Relaxed surfaces of BaTmFeCuO5 (P4mm)

Miller indices refer to the conventional cell with roughly a = 3.9 Å, c = 7.6 Å. A slab's termination, or an adsorbate's site, needn't be the most stable one. Unless it was free, the lattice is the bulk crystal's, which may come from another functional.

A (101) slab (8 Ba, 8 Cu, 8 Fe, 40 O and 8 Tm atoms), relaxed in r2SCAN+U with the first 26 atoms held:
72
Lattice="7.6646 0 0 0 8.6741 0 0 0 29.5519" pbc="T T F"
O 1.916 7.596 12.593
O 5.748 7.596 12.593
Tm 0 0.11 13.178
Tm 3.832 0.11 13.178
O 1.916 4.6 13.253
O 5.748 4.6 13.253
O 1.916 1.39 13.808
O 5.748 1.39 13.808
Fe 1.916 6.263 14.072
Fe 5.748 6.263 14.072
O 0 6.75 14.312
O 3.832 6.75 14.312
Ba 0 3.355 14.776
Ba 3.832 3.355 14.776
O 0 0.543 15.527
O 3.832 0.543 15.527
Cu 1.916 0.69 15.6
Cu 5.748 0.69 15.6
O 1.916 5.903 16.031
O 5.748 5.903 16.031
Tm 0 7.091 16.616
Tm 3.832 7.091 16.616
O 1.916 2.907 16.691
O 5.748 2.907 16.691
O 1.916 8.371 17.246
O 5.748 8.371 17.246
Ba 0 7.149 8.186
O 3.832 3.673 8.603
O 0 3.839 8.559
Cu 1.929 3.973 8.731
Cu 5.736 3.973 8.731
O 1.854 0.782 9.25
O 5.81 0.781 9.249
O 1.755 6.375 9.733
O 5.91 6.375 9.734
Tm 3.833 1.785 9.826
Tm 0 1.895 9.906
O 1.903 3.259 10.504
O 5.761 3.259 10.504
Fe 1.936 8.024 10.597
Fe 5.729 8.024 10.597
O 3.832 8.41 10.902
O 0 8.462 10.897
Ba 3.832 5.221 11.148
Ba 0 5.159 11.385
O 3.832 2.21 12.061
O 0 2.262 12.126
Cu 1.927 2.472 12.222
Cu 5.737 2.472 12.222
Fe 1.895 4.564 17.473
Fe 5.769 4.564 17.473
O 3.832 5.082 17.726
O 0 5.088 17.777
Ba 3.832 1.687 18.218
Ba 0 1.597 18.458
O 0 7.534 18.921
Cu 1.907 7.613 19.048
O 3.832 7.593 18.976
Cu 5.757 7.613 19.048
O 1.926 4.11 19.363
O 5.739 4.11 19.363
Tm 3.832 5.385 19.92
Tm 0 5.529 20.015
O 2.092 1.359 20.339
O 5.573 1.359 20.339
O 1.999 6.517 20.631
O 5.666 6.517 20.631
Fe 1.924 3.077 20.933
Fe 5.74 3.077 20.933
O 0 3.581 21.268
O 3.832 3.612 21.351
Ba 3.832 8.521 21.493

A (101) slab (8 Ba, 8 Cu, 8 Fe, 40 O and 8 Tm atoms), relaxed in r2SCAN+U with the first 28 atoms held:
72
Lattice="7.6646 0 0 0 8.6741 0 0 0 29.1204" pbc="T T F"
O 1.916 6.293 11.998
O 5.748 6.293 11.998
O 1.916 3.083 12.553
O 5.748 3.083 12.553
Fe 1.916 7.956 12.817
Fe 5.748 7.956 12.817
O 0 8.443 13.057
O 3.832 8.443 13.057
Ba 0 5.048 13.521
Ba 3.832 5.048 13.521
O 0 2.236 14.272
O 3.832 2.236 14.272
Cu 1.916 2.383 14.344
Cu 5.748 2.383 14.344
O 1.916 7.596 14.776
O 5.748 7.596 14.776
Tm 0 0.11 15.361
Tm 3.832 0.11 15.361
O 1.916 4.6 15.436
O 5.748 4.6 15.436
O 1.916 1.39 15.991
O 5.748 1.39 15.991
Fe 1.916 6.263 16.255
Fe 5.748 6.263 16.255
O 0 6.75 16.495
O 3.832 6.75 16.495
Ba 0 3.355 16.959
Ba 3.832 3.355 16.959
O 1.916 2.394 8.067
O 5.748 2.394 8.067
Tm 0 3.299 8.688
Tm 3.832 3.299 8.688
O 1.916 7.922 8.715
O 5.748 7.922 8.715
O 1.916 4.765 9.207
O 5.748 4.765 9.207
Fe 1.916 0.913 9.261
Fe 5.748 0.913 9.261
O 0 1.385 9.681
O 3.832 1.385 9.681
Ba 0 6.75 9.895
Ba 3.832 6.75 9.895
O 0 3.883 10.859
O 3.832 3.883 10.859
Cu 1.916 4.103 10.936
Cu 5.748 4.103 10.936
O 1.916 0.627 11.379
O 5.748 0.627 11.379
Tm 0 1.723 11.904
Tm 3.832 1.723 11.904
O 0 0.555 17.745
Cu 1.916 0.606 17.715
O 3.832 0.555 17.745
Cu 5.748 0.606 17.715
O 1.916 5.824 18.217
O 5.748 5.824 18.217
Tm 0 7.057 18.873
Tm 3.832 7.057 18.873
O 1.916 2.849 19.104
O 5.748 2.849 19.104
O 1.916 8.342 19.338
O 5.748 8.342 19.338
Fe 1.916 4.614 19.667
Fe 5.748 4.614 19.667
O 0 4.89 19.983
O 3.832 4.89 19.983
Ba 0 1.481 20.288
Ba 3.832 1.481 20.288
O 0 7.643 21.101
O 3.832 7.643 21.101
Cu 1.916 7.467 21.277
Cu 5.748 7.467 21.277

A (102) slab (8 Ba, 8 Cu, 8 Fe, 40 O and 8 Tm atoms), relaxed in r2SCAN+U with the first 30 atoms held:
72
Lattice="7.6646 0 0 3.8323 10.9224 0 0 0 26.2377" pbc="T T F"
O 3.832 10.682 11.512
O 7.665 10.682 11.512
Cu 5.748 10.798 11.627
Cu 9.581 10.798 11.627
Ba 3.832 2.664 11.684
Ba 7.665 2.664 11.684
Fe 5.748 5.646 11.931
Fe 9.581 5.646 11.931
Tm 3.832 8.32 11.876
Tm 7.665 8.32 11.876
O 3.832 6.033 12.312
O 7.665 6.033 12.312
O 5.748 9.337 12.877
O 9.581 9.337 12.877
O 1.916 1.636 13.361
O 5.748 1.636 13.361
O 1.916 4.688 13.677
O 5.748 4.688 13.677
O 3.832 7.992 14.242
O 7.665 7.992 14.242
Cu 5.748 8.109 14.357
Cu 9.581 8.109 14.357
Ba 3.832 10.897 14.414
Ba 7.665 10.897 14.414
Tm 3.832 5.631 14.606
Tm 7.665 5.631 14.606
Fe 1.916 2.957 14.662
Fe 5.748 2.957 14.662
O 3.832 3.343 15.042
O 7.665 3.343 15.042
O 5.748 6.751 8.157
O 9.581 6.751 8.157
O 5.748 10.126 8.478
O 9.581 10.126 8.478
O 3.832 2.235 8.58
O 7.665 2.235 8.58
Cu 1.916 2.273 8.793
Cu 5.748 2.273 8.793
Ba 3.832 5.337 8.777
Ba 7.665 5.337 8.777
Fe 5.748 8.271 9.153
Fe 9.581 8.271 9.153
Tm 3.832 10.84 9.2
Tm 7.665 10.84 9.2
O 3.832 8.635 9.668
O 7.665 8.635 9.668
O 1.916 1.222 10.35
O 5.748 1.222 10.35
O 1.916 4.337 10.625
O 5.748 4.337 10.625
O 5.748 7.408 11.075
O 9.581 7.408 11.075
O 5.748 6.695 15.713
O 9.581 6.695 15.713
O 1.916 1.729 16.174
O 5.748 1.729 16.174
O 5.748 9.738 16.587
O 9.581 9.738 16.587
O 3.832 5.344 16.964
O 7.665 5.344 16.964
Cu 1.916 5.283 17.065
Cu 5.748 5.283 17.065
Ba 3.832 8.084 17.088
Ba 7.665 8.084 17.088
Tm 3.832 2.987 17.274
Tm 7.665 2.987 17.274
Fe 1.916 0.434 17.493
Fe 5.748 0.434 17.493
O 3.832 0.774 17.994
O 7.665 0.774 17.994
O 1.916 3.675 18.046
O 5.748 3.675 18.046

A (103) slab (10 Ba, 10 Cu, 10 Fe, 50 O and 10 Tm atoms, net moment 0.1 μB), relaxed in r2SCAN+U with the first 36 atoms held:
90
Lattice="7.6646 0 0 0 13.8828 0 0 0 27.5809" pbc="T T F"
O 0 7.391 12.033
O 3.832 7.391 12.033
Tm 0 9.72 12.055
Tm 3.832 9.72 12.055
O 1.916 2.874 12.196
O 5.748 2.874 12.196
O 0 12.106 12.163
O 3.832 12.106 12.163
Cu 1.916 12.198 12.298
Cu 5.748 12.198 12.298
Ba 0 1.038 12.902
Ba 3.832 1.038 12.902
O 1.916 5.804 13.107
O 5.748 5.804 13.107
O 1.916 10.52 13.237
O 5.748 10.52 13.237
Fe 1.916 3.913 13.732
Fe 5.748 3.913 13.732
O 0 4.217 14.181
O 3.832 4.217 14.181
Tm 0 6.546 14.203
Tm 3.832 6.546 14.203
O 0 8.933 14.311
O 3.832 8.933 14.311
O 1.916 13.583 14.344
O 5.748 13.583 14.344
Cu 1.916 9.024 14.446
Cu 5.748 9.024 14.446
Ba 0 11.747 15.05
Ba 3.832 11.747 15.05
O 1.916 2.63 15.255
O 5.748 2.63 15.255
O 1.916 7.346 15.385
O 5.748 7.346 15.385
Fe 1.916 0.739 15.88
Fe 5.748 0.739 15.88
O 1.916 9.102 8.035
O 5.748 9.102 8.035
Ba 0 7.776 8.779
Ba 3.832 7.776 8.779
O 1.916 12.297 9.046
O 5.748 12.297 9.045
Fe 1.916 10.394 9.316
Fe 5.748 10.394 9.316
O 0 1.376 9.872
O 3.832 1.376 9.872
O 0 10.528 9.929
O 3.832 10.528 9.929
Cu 1.916 1.333 10.016
Cu 5.748 1.333 10.017
Tm 0 12.831 9.971
Tm 3.832 12.831 9.971
O 1.916 5.928 10.069
O 5.748 5.928 10.069
Ba 0 4.181 10.796
Ba 3.832 4.181 10.796
O 1.916 8.944 10.981
O 5.748 8.944 10.981
O 1.916 13.776 11.294
O 5.748 13.776 11.294
Fe 1.916 7.064 11.559
Fe 5.748 7.064 11.559
O 0 1.015 16.342
O 3.832 1.015 16.342
Tm 0.001 3.403 16.435
Tm 3.831 3.403 16.435
O -0.001 5.845 16.454
O 3.833 5.845 16.454
Cu 1.916 5.791 16.606
Cu 5.748 5.792 16.606
O 1.916 10.186 16.877
O 5.748 10.186 16.875
Ba 0 8.5 17.115
Ba 3.832 8.5 17.115
O 1.916 13.126 17.133
O 5.748 13.127 17.134
O 1.916 4.117 17.469
O 5.748 4.115 17.466
Fe 1.916 11.583 18.133
Fe 5.748 11.582 18.132
Tm 0.002 0.312 18.463
Tm 3.831 0.312 18.463
O 3.836 2.562 18.538
O 7.661 2.562 18.538
Cu 1.916 2.657 18.713
Cu 5.748 2.655 18.706
O 0 11.769 18.678
O 3.833 11.769 18.678
O 1.916 0.87 19.328
O 5.748 0.876 19.326

A (001) slab (4 Ba, 4 Cu, 4 Fe, 20 O and 4 Tm atoms, net moment 1.5 μB), relaxed in r2SCAN+U with the first 12 atoms held:
36
Lattice="5.4197 0 0 0 5.4197 0 0 0 29.3365" pbc="T T F"
Tm 0 0 12.064
Tm 2.71 2.71 12.064
O 1.355 1.355 13.492
O 4.065 1.355 13.492
O 1.355 4.065 13.492
O 4.065 4.065 13.492
Cu 2.71 0 13.655
Cu 0 2.71 13.655
Ba 0 0 15.682
Ba 2.71 2.71 15.682
O 2.71 0 16.126
O 0 2.71 16.126
O 2.71 0 8.169
O 0 2.71 8.291
Ba 0 0 8.397
Ba 2.71 2.71 8.397
Fe 2.71 0 10.12
Fe 0 2.71 10.223
O 1.337 1.373 10.68
O 4.083 1.373 10.68
O 1.337 4.046 10.68
O 4.083 4.046 10.68
Fe 2.71 0 17.99
Fe 0 2.71 17.991
O 1.354 1.356 18.491
O 4.066 1.356 18.491
O 1.354 4.063 18.491
O 4.066 4.063 18.491
Tm 0 0 19.899
Tm 2.71 2.71 19.899
O 1.358 1.352 21.187
O 4.062 1.352 21.187
O 1.358 4.067 21.187
O 4.062 4.067 21.187
Cu 2.71 0 21.506
Cu 0 2.71 21.524

A (100) slab (12 Ba, 12 Cu, 12 Fe, 60 O and 12 Tm atoms), relaxed in r2SCAN+U with the first 56 atoms held:
108
Lattice="7.6646 0 0 0 15.5631 0 0 0 27.2969" pbc="T T F"
O 1.916 0.177 11.732
O 5.748 0.177 11.732
Fe 1.916 2.031 11.732
Fe 5.748 2.031 11.732
O 0 2.573 11.732
O 3.832 2.573 11.732
O 0 5.324 11.732
O 3.832 5.324 11.732
Cu 1.916 5.487 11.732
Cu 5.748 5.487 11.732
O 1.916 7.958 11.732
O 5.748 7.958 11.732
Fe 1.916 9.812 11.732
Fe 5.748 9.812 11.732
O 0 10.355 11.732
O 3.832 10.355 11.732
O 0 13.105 11.732
O 3.832 13.105 11.732
Cu 1.916 13.269 11.732
Cu 5.748 13.269 11.732
O 1.916 2.573 13.648
O 5.748 2.573 13.648
Tm 0 3.897 13.648
Tm 3.832 3.897 13.648
O 1.916 5.324 13.648
O 5.748 5.324 13.648
Ba 0 7.514 13.648
Ba 3.832 7.514 13.648
O 1.916 10.355 13.648
O 5.748 10.355 13.648
Tm 0 11.678 13.648
Tm 3.832 11.678 13.648
O 1.916 13.105 13.648
O 5.748 13.105 13.648
Ba 0 15.296 13.648
Ba 3.832 15.296 13.648
O 1.916 0.177 15.565
O 5.748 0.177 15.565
Fe 1.916 2.031 15.565
Fe 5.748 2.031 15.565
O 0 2.573 15.565
O 3.832 2.573 15.565
O 0 5.324 15.565
O 3.832 5.324 15.565
Cu 1.916 5.487 15.565
Cu 5.748 5.487 15.565
O 1.916 7.958 15.565
O 5.748 7.958 15.565
Fe 1.916 9.812 15.565
Fe 5.748 9.812 15.565
O 0 10.355 15.565
O 3.832 10.355 15.565
O 0 13.105 15.565
O 3.832 13.105 15.565
Cu 1.916 13.269 15.565
Cu 5.748 13.269 15.565
Cu 1.916 5.607 7.935
Cu 5.748 5.607 7.935
O 0 2.691 7.961
O 3.832 2.691 7.961
O 0 5.708 8.023
O 3.832 5.708 8.023
Fe 1.916 2.14 8.06
Fe 5.748 2.14 8.061
O 1.916 0.37 8.161
O 5.748 0.37 8.161
Ba 0 15.215 9.618
Ba 3.832 15.215 9.618
Tm 0 3.994 9.778
Tm 3.832 3.994 9.778
O 1.916 5.576 9.845
O 5.748 5.576 9.845
Ba 0 7.673 9.838
Ba 3.832 7.673 9.838
O 1.916 10.194 9.81
O 5.748 10.194 9.81
O 1.916 12.929 9.823
O 5.748 12.929 9.823
O 1.916 2.833 9.899
O 5.748 2.833 9.899
Tm 0 11.647 10.027
Tm 3.832 11.647 10.027
Tm 0 3.865 17.27
Tm 3.832 3.865 17.27
O 1.916 10.615 17.398
O 5.748 10.615 17.398
O 1.916 2.412 17.487
O 5.748 2.412 17.487
O 1.916 5.148 17.474
O 5.748 5.148 17.474
Tm 0 11.775 17.519
Tm 3.832 11.775 17.519
O 1.916 13.357 17.452
O 5.748 13.358 17.452
Ba 0 15.455 17.459
Ba 3.832 15.455 17.459
Ba 0 7.434 17.679
Ba 3.832 7.434 17.679
O 1.916 8.152 19.136
O 5.748 8.151 19.136
Fe 1.916 9.922 19.236
Fe 5.748 9.922 19.236
O 0 10.472 19.336
O 3.832 10.472 19.336
O 0 13.49 19.274
O 3.832 13.49 19.274
Cu 1.916 13.388 19.362
Cu 5.748 13.388 19.362
